Relaxed point defects in Mo5C2 (C2/c)

Each is one defect in a periodic cell, named by the atoms that it adds and removes. Nearby atoms may have rearranged, and its site needn't be the most stable one. Unless it was free, the lattice is the bulk crystal's, which may come from another functional.

One C vacancy (C23Mo60), relaxed in r2SCAN:
83
Lattice="5.1169 -7.7825 5.3572 5.1169 7.7825 5.3572 -13.0295 0 0.0146" pbc="T T T"
Mo -7.872 0.484 0.373
Mo -10.67 -0.459 0.873
C -8.754 -1.273 1.114
C -2.198 1.309 1.119
Mo -0.289 0.465 1.365
C -4.975 -1.288 1.571
Mo -9.646 2.104 1.84
Mo -3.046 -0.474 1.863
Mo 0.656 -2.118 2.317
Mo -5.841 0.477 2.321
Mo 0.711 3.002 2.312
Mo -2.053 -3.071 3.046
Mo -8.587 -0.459 3.043
Mo -2.062 2.12 3.05
Mo 1.619 0.493 3.447
Mo 1.671 -4.708 3.499
Mo -4.843 -2.128 3.504
Mo -4.857 3.075 3.509
C 3.59 -3.896 3.791
C -2.93 -1.31 3.799
C 3.553 1.286 3.766
C -2.933 3.884 3.795
Mo -1.046 -5.602 4.032
Mo -7.553 -3.001 4.015
Mo -1.059 -0.401 4.021
Mo -7.578 2.177 4.013
Mo -1.04 4.766 3.997
C 0.83 -1.3 4.234
C 0.828 3.861 4.233
C -5.688 -3.922 4.269
C -5.691 1.286 4.256
Mo 2.753 -2.104 4.529
Mo 2.742 3.061 4.534
Mo -3.766 5.672 4.546
Mo -3.764 -4.717 4.55
Mo -3.771 0.476 4.551
Mo -0.049 -3.069 5.001
Mo -6.569 -0.474 5.007
Mo -0.043 2.103 4.997
Mo -6.55 4.712 5.003
Mo -6.526 -5.686 5.061
Mo 3.76 -4.706 5.727
Mo -2.762 -2.126 5.728
Mo 3.755 0.48 5.708
Mo -2.757 3.073 5.726
Mo 3.747 5.673 5.733
Mo 0.971 -5.664 6.186
Mo -5.548 -3.076 6.181
Mo 0.96 -0.474 6.164
Mo -5.55 2.12 6.188
Mo 0.958 4.705 6.176
C -3.646 -3.899 6.488
C 2.886 -1.278 6.466
C -3.628 1.313 6.485
C 2.885 3.902 6.468
Mo -1.761 -4.779 6.707
Mo 4.761 -2.184 6.72
Mo -1.749 0.401 6.705
Mo 4.767 2.997 6.689
Mo -1.747 5.603 6.713
C 0.126 -3.878 6.933
C -6.379 -1.289 6.937
C 0.131 1.307 6.934
C -6.38 3.908 6.937
Mo 2.05 -3.066 7.221
Mo -4.464 -0.468 7.238
Mo 2.051 2.118 7.224
Mo -4.457 4.712 7.227
Mo -0.735 -2.112 7.686
Mo 5.772 0.477 7.677
Mo -0.753 3.061 7.698
Mo -3.468 -3.079 8.421
Mo 3.051 -0.48 8.41
Mo -3.429 2.125 8.414
Mo 6.786 -2.131 8.851
Mo 0.254 0.5 8.879
C 8.706 -1.307 9.152
C 2.186 1.283 9.153
Mo -2.438 -0.402 9.402
C -0.568 -1.287 9.639
C 5.957 1.285 9.613
Mo 7.874 0.476 9.909
Mo 5.081 -0.487 10.348

One interstitial H atom (C12HMo30), relaxed in r2SCAN with the lattice free:
43
Lattice="7.9004 2.5933 -5.3664 6.51 7.7916 0.006 18.146 12.9844 5.3862" pbc="T T T"
Mo 13.053 8.268 -5.015
C 12.187 6.508 -4.262
Mo 7.549 3.006 -4.033
C 15.946 11.686 -3.799
Mo 17.858 12.515 -3.503
Mo 8.564 5.639 -3.012
Mo 15.078 8.263 -3.046
Mo 12.354 7.311 -2.328
Mo 9.568 8.263 -1.869
Mo 16.08 10.853 -1.867
C 11.489 9.073 -1.575
C 17.996 11.671 -1.586
Mo 13.372 9.972 -1.353
Mo 19.886 12.55 -1.367
C 8.743 6.474 -1.105
C 15.246 9.064 -1.112
Mo 4.156 3.064 -0.822
Mo 17.176 13.46 -0.816
Mo 23.679 16.048 -0.812
Mo 7.865 4.708 -0.363
Mo 20.889 15.094 -0.361
Mo 24.654 18.644 0.34
Mo 11.664 8.273 0.359
H 26.394 19.524 0.667
Mo 8.873 7.31 0.818
Mo 15.384 9.912 0.812
Mo 28.423 20.319 0.815
C 17.3 14.303 1.114
C 23.811 16.884 1.121
Mo 12.672 10.807 1.352
Mo 19.18 13.419 1.368
C 14.555 11.696 1.576
C 21.072 14.296 1.578
Mo 16.47 12.514 1.87
Mo 22.99 15.101 1.875
Mo 20.201 16.058 2.325
Mo 17.482 15.098 3.047
Mo 23.999 17.701 3.046
Mo 14.697 10.861 3.507
C 16.615 11.671 3.796
Mo 25.007 20.358 4.028
C 20.391 16.858 4.248
Mo 19.517 15.097 5.018

One interstitial F atom (C20FMo50), relaxed in r2SCAN with the lattice free:
71
Lattice="-7.9629 2.5725 5.3921 6.5867 7.8419 -0.0222 -5.1066 7.7957 -5.3518" pbc="T T T"
Mo 0.059 13.474 -4.995
C -0.81 11.689 -4.219
Mo -5.45 8.192 -4.051
C -3.603 9.087 -3.785
Mo -1.789 9.98 -3.474
Mo -1.615 15.136 -3.477
Mo -4.416 5.708 -3.041
Mo -4.429 10.888 -3.022
Mo -7.16 9.869 -2.298
Mo -0.631 12.52 -2.283
Mo -0.729 7.203 -2.211
Mo 3.141 10.89 -1.872
Mo -3.42 13.485 -1.853
Mo -3.463 8.281 -1.83
C -1.489 9.072 -1.588
C -8.044 11.67 -1.615
C -1.518 3.85 -1.549
C -1.488 14.293 -1.547
Mo 0.378 4.73 -1.321
Mo -6.186 7.351 -1.293
Mo -6.151 12.576 -1.306
C -4.274 6.488 -1.099
C 2.244 9.138 -1.105
Mo 0.325 10.056 -1.115
C -4.278 11.696 -1.088
C -4.237 16.907 -1.109
Mo -2.329 5.669 -0.823
Mo -8.906 8.242 -0.78
Mo 4.184 8.279 -0.849
Mo -2.384 10.851 -0.79
Mo -8.89 13.437 -0.772
Mo -5.162 4.729 -0.359
Mo 1.41 7.327 -0.378
Mo -5.079 15.129 -0.396
Mo -5.138 9.907 -0.345
Mo -7.982 10.747 0.174
Mo -1.372 3.047 0.376
Mo -1.381 8.25 0.38
Mo -1.306 13.49 0.39
Mo 2.416 4.754 0.802
Mo -4.134 7.289 0.84
Mo 2.452 9.942 0.825
Mo -4.093 12.525 0.847
Mo -10.686 9.874 0.859
C -2.235 1.264 1.116
C -2.215 6.477 1.139
C -2.191 11.709 1.132
C -8.764 9.06 1.191
Mo -0.32 5.61 1.333
Mo -0.278 10.829 1.27
Mo -6.75 13.716 1.265
Mo -6.866 8.185 1.377
C -4.985 3.899 1.573
C 1.565 6.528 1.57
C -4.94 9.044 1.579
C -4.874 14.361 1.58
Mo -3.055 4.692 1.862
Mo -9.582 7.274 1.902
Mo -3.011 9.904 1.887
F -7.414 11.814 1.9
Mo -5.854 5.659 2.334
Mo 0.697 8.301 2.288
Mo -5.665 10.748 2.396
Mo -2.035 7.285 3.078
Mo -2.031 12.498 3.074
Mo -4.896 3.046 3.508
Mo -4.816 8.23 3.529
C -2.902 9.058 3.817
Mo -1.04 9.964 4.075
C -5.692 6.454 4.277
Mo -6.568 4.682 5.019

One interstitial O atom (C20Mo50O), relaxed in r2SCAN with the lattice free:
71
Lattice="-7.9498 2.6148 5.3985 6.5216 7.7855 -0.0142 -5.1326 7.7989 -5.35" pbc="T T T"
Mo 0.025 13.486 -5.01
C -0.88 11.734 -4.262
Mo -5.476 8.218 -4.019
C -3.586 9.097 -3.813
Mo -1.693 9.923 -3.514
Mo -1.679 15.12 -3.501
Mo -4.452 10.879 -3.083
Mo -4.444 5.666 -3.043
Mo -0.647 7.313 -2.325
Mo -7.203 9.904 -2.301
Mo -0.698 12.517 -2.311
Mo -3.471 8.276 -1.858
Mo 3.081 10.878 -1.856
Mo -3.463 13.465 -1.879
C -1.521 3.887 -1.581
C -1.526 9.073 -1.581
C -8.06 11.698 -1.557
C -1.556 14.288 -1.573
Mo 0.357 4.768 -1.362
Mo -6.149 12.587 -1.364
Mo -6.18 7.363 -1.333
Mo 0.348 9.988 -1.343
C -4.283 6.473 -1.11
C 2.245 9.084 -1.081
C -4.253 11.654 -1.142
C -4.315 16.882 -1.112
Mo -2.359 5.666 -0.821
Mo -8.916 8.285 -0.807
Mo 4.173 8.259 -0.845
Mo -2.337 10.864 -0.822
Mo -8.933 13.475 -0.799
Mo -5.091 9.823 -0.46
Mo -5.173 4.717 -0.367
Mo 1.345 7.308 -0.368
Mo -5.176 15.111 -0.369
Mo -1.365 3.078 0.358
Mo -1.364 8.28 0.363
Mo -7.962 10.836 0.372
Mo -1.372 13.476 0.351
O -6.173 11.82 0.723
Mo 2.37 4.742 0.777
Mo -4.149 7.307 0.827
Mo -10.72 9.92 0.829
Mo 2.372 9.919 0.817
Mo -4.12 12.53 0.832
C -2.232 1.313 1.111
C -2.229 6.505 1.111
C -8.786 9.104 1.131
C -2.237 11.71 1.117
Mo -0.357 5.607 1.336
Mo -6.873 8.213 1.33
Mo -0.351 10.82 1.338
Mo -6.954 13.586 1.375
C -4.981 9.092 1.529
C -4.99 3.924 1.572
C 1.529 6.515 1.566
C -4.989 14.313 1.587
Mo -3.065 4.722 1.875
Mo -9.605 7.317 1.872
Mo -3.065 9.909 1.867
Mo -5.865 5.691 2.322
Mo 0.661 8.284 2.301
Mo -5.803 10.817 2.479
Mo -2.095 12.51 3.044
Mo -2.067 7.31 3.051
Mo -4.853 3.085 3.513
Mo -4.864 8.282 3.495
C -2.944 9.081 3.793
Mo -1.064 9.979 4.025
C -5.712 6.495 4.252
Mo -6.568 4.72 5.003

One interstitial B atom (BC20Mo50), relaxed in r2SCAN with the lattice free:
71
Lattice="-7.92 2.598 5.3847 6.5266 7.8028 -0.0032 -5.1259 7.7996 -5.379" pbc="T T T"
Mo 0.055 13.467 -5.029
C -0.819 11.702 -4.256
Mo -5.474 8.18 -4.045
C -3.577 9.074 -3.809
Mo -1.651 9.909 -3.507
Mo -1.655 15.116 -3.503
Mo -4.462 5.669 -3.054
Mo -4.476 10.768 -2.937
Mo -0.662 7.323 -2.339
Mo -7.162 9.908 -2.344
Mo -0.669 12.504 -2.336
Mo -3.439 8.251 -1.866
Mo 3.052 10.857 -1.894
Mo -3.434 13.466 -1.855
C -1.55 3.881 -1.621
C -1.528 9.073 -1.577
C -8.04 11.666 -1.584
C -1.521 14.28 -1.571
Mo 0.363 4.742 -1.406
Mo -6.171 7.373 -1.337
Mo 0.346 9.986 -1.348
Mo -6.166 12.582 -1.346
C -4.29 6.468 -1.114
C 2.222 9.074 -1.116
C -4.279 11.689 -1.071
C -4.283 16.882 -1.12
Mo -2.375 5.669 -0.823
Mo -8.89 8.257 -0.818
Mo 4.147 8.264 -0.823
Mo -2.362 10.863 -0.817
Mo -8.857 13.448 -0.806
Mo -5.149 4.701 -0.364
Mo 1.359 7.311 -0.376
Mo -5.163 15.12 -0.371
Mo -5.166 9.908 -0.335
Mo -1.471 3.073 0.301
Mo -1.37 8.278 0.362
Mo -7.88 10.867 0.362
Mo -1.367 13.468 0.358
B 0.449 3.887 0.563
Mo 2.419 4.79 0.78
Mo -4.147 7.327 0.809
Mo -10.674 9.897 0.822
Mo 2.351 9.901 0.815
Mo -4.151 12.515 0.832
C -2.238 1.283 1.112
C -2.242 6.516 1.106
C -8.751 9.099 1.112
C -2.232 11.702 1.117
Mo -6.867 8.202 1.319
Mo -0.343 10.805 1.339
Mo -6.861 13.404 1.34
Mo -0.344 5.67 1.424
C -4.988 3.896 1.569
C 1.551 6.528 1.586
C -4.986 9.105 1.588
C -4.987 14.312 1.561
Mo -3.08 4.727 1.862
Mo -9.601 7.317 1.858
Mo -3.065 9.914 1.872
Mo -5.857 5.67 2.303
Mo 0.67 8.288 2.324
Mo -5.859 10.869 2.333
Mo -2.051 12.497 3.044
Mo -2.069 7.313 3.051
Mo -4.84 3.06 3.502
Mo -4.846 8.277 3.511
C -2.928 9.084 3.806
Mo -1.05 9.98 4.042
C -5.608 6.465 4.198
Mo -6.512 4.711 5.02

One interstitial N atom (C20Mo50N), relaxed in r2SCAN with the lattice free:
71
Lattice="-7.9304 2.5929 5.3915 6.527 7.7889 -0.0157 -5.1198 7.7891 -5.3692" pbc="T T T"
Mo 0.044 13.458 -5.029
C -0.838 11.701 -4.283
Mo -5.454 8.198 -4.054
C -3.583 9.102 -3.815
Mo -1.683 9.927 -3.497
Mo -1.65 15.104 -3.516
N 0.297 9.104 -3.32
Mo -4.453 5.678 -3.062
Mo -4.461 10.861 -3.051
Mo -0.655 7.326 -2.332
Mo -7.151 9.894 -2.341
Mo -0.644 12.503 -2.329
Mo -3.491 8.263 -1.872
Mo 3.101 10.858 -1.89
Mo -3.432 13.447 -1.879
C -1.517 3.884 -1.582
C -8.04 11.678 -1.631
C -1.517 14.264 -1.587
C -1.613 9.059 -1.51
Mo 0.368 4.78 -1.386
Mo 0.332 9.94 -1.363
Mo -6.149 12.575 -1.377
Mo -6.167 7.369 -1.337
C -4.28 6.467 -1.118
C 2.248 9.073 -1.115
C -4.282 11.667 -1.116
C -4.278 16.853 -1.13
Mo -2.353 5.66 -0.825
Mo -8.889 8.26 -0.822
Mo 4.169 8.252 -0.836
Mo -2.361 10.871 -0.81
Mo -5.151 4.698 -0.382
Mo 1.383 7.283 -0.379
Mo -5.147 9.896 -0.362
Mo -5.143 15.092 -0.385
Mo -7.908 10.822 0.248
Mo -1.361 13.471 0.348
Mo -1.356 3.077 0.352
Mo -1.352 8.272 0.393
Mo 2.369 4.693 0.804
Mo -4.149 7.306 0.813
Mo -10.684 9.906 0.813
Mo 2.38 9.905 0.792
Mo -4.118 12.532 0.802
C -2.223 1.308 1.1
C -2.223 6.499 1.102
C -8.758 9.086 1.121
C -2.225 11.699 1.121
Mo -0.339 5.603 1.348
Mo -6.854 13.45 1.31
Mo -6.867 8.181 1.356
Mo -0.341 10.809 1.353
C -4.978 3.9 1.56
C 1.557 6.49 1.554
C -4.974 9.078 1.573
C -4.976 14.307 1.567
Mo -3.063 4.711 1.839
Mo -9.594 7.322 1.875
Mo -3.04 9.89 1.855
Mo -5.855 5.657 2.321
Mo 0.695 8.262 2.302
Mo -5.811 10.832 2.356
Mo -2.055 7.303 3.041
Mo -2.052 12.504 3.041
Mo -4.842 3.059 3.504
Mo -4.834 8.253 3.503
C -2.916 9.065 3.796
Mo -1.04 9.967 4.015
C -5.685 6.473 4.254
Mo -3.763 5.674 4.526
Mo -6.527 4.698 5.02

One interstitial Co atom (C20CoMo50), relaxed in r2SCAN with the lattice free:
71
Lattice="-7.9623 2.6126 5.431 6.5534 7.8422 -0.0128 -5.0982 7.8046 -5.3256" pbc="T T T"
Mo -5.341 7.666 -4.241
C -0.809 11.706 -4.192
C -3.659 9.124 -3.76
Mo -1.651 9.946 -3.477
Mo -1.613 15.191 -3.461
Mo -4.156 11.177 -3.041
Mo 2.105 13.431 -2.949
Co -5.516 9.378 -2.845
Mo -0.639 7.338 -2.298
Mo -0.612 12.551 -2.286
Mo -7.553 9.934 -2.162
Mo -3.416 8.29 -1.833
Mo 3.128 10.895 -1.845
Mo -3.422 13.589 -1.791
C -1.512 3.889 -1.524
C -1.506 9.117 -1.547
C -8.079 11.79 -1.458
C -1.484 14.332 -1.531
Mo 0.362 4.806 -1.308
Mo 0.38 10.019 -1.308
Mo -6.165 12.643 -1.283
Mo -6.172 7.37 -1.203
C -4.274 6.505 -1.06
C 2.277 9.13 -1.101
C -4.266 11.79 -1.056
C -4.272 16.936 -1.056
Mo -2.368 5.686 -0.79
Mo 4.205 8.311 -0.809
Mo -2.347 10.908 -0.768
Mo -8.933 8.256 -0.712
Mo -8.914 13.521 -0.727
Mo 1.39 7.384 -0.367
Mo -5.162 4.731 -0.31
Mo -5.127 10.005 -0.294
Mo -5.198 15.198 -0.283
Mo -7.894 15.989 0.32
Mo -1.413 3.116 0.428
Mo -1.378 8.315 0.379
Mo -1.348 13.522 0.413
Mo -7.899 10.927 0.461
Mo 2.426 4.833 0.775
Mo 2.436 9.99 0.836
Mo -4.155 7.353 0.864
Mo -10.647 9.984 0.882
Mo -4.139 12.565 0.885
C -2.242 6.531 1.124
C -2.058 1.275 1.173
C -8.758 9.13 1.209
C -2.226 11.76 1.174
Mo -0.321 5.702 1.337
Mo -0.331 10.876 1.337
Mo -6.88 8.228 1.366
Mo -6.862 13.456 1.424
C -5.017 3.93 1.615
C 1.574 6.595 1.579
C -5.014 9.158 1.6
C -4.96 14.347 1.626
Mo -3.103 4.761 1.901
Mo -3.099 9.977 1.879
Mo -9.612 7.345 1.977
Mo 0.691 8.339 2.334
Mo -5.89 5.716 2.368
Mo -5.864 10.935 2.382
Mo -2.055 7.356 3.041
Mo -2.063 12.57 3.124
Mo -4.901 8.32 3.527
Mo -4.951 3.141 3.573
C -2.979 9.119 3.779
Mo -1.062 9.994 3.963
C -5.731 6.523 4.306
Mo -6.581 4.724 5.046
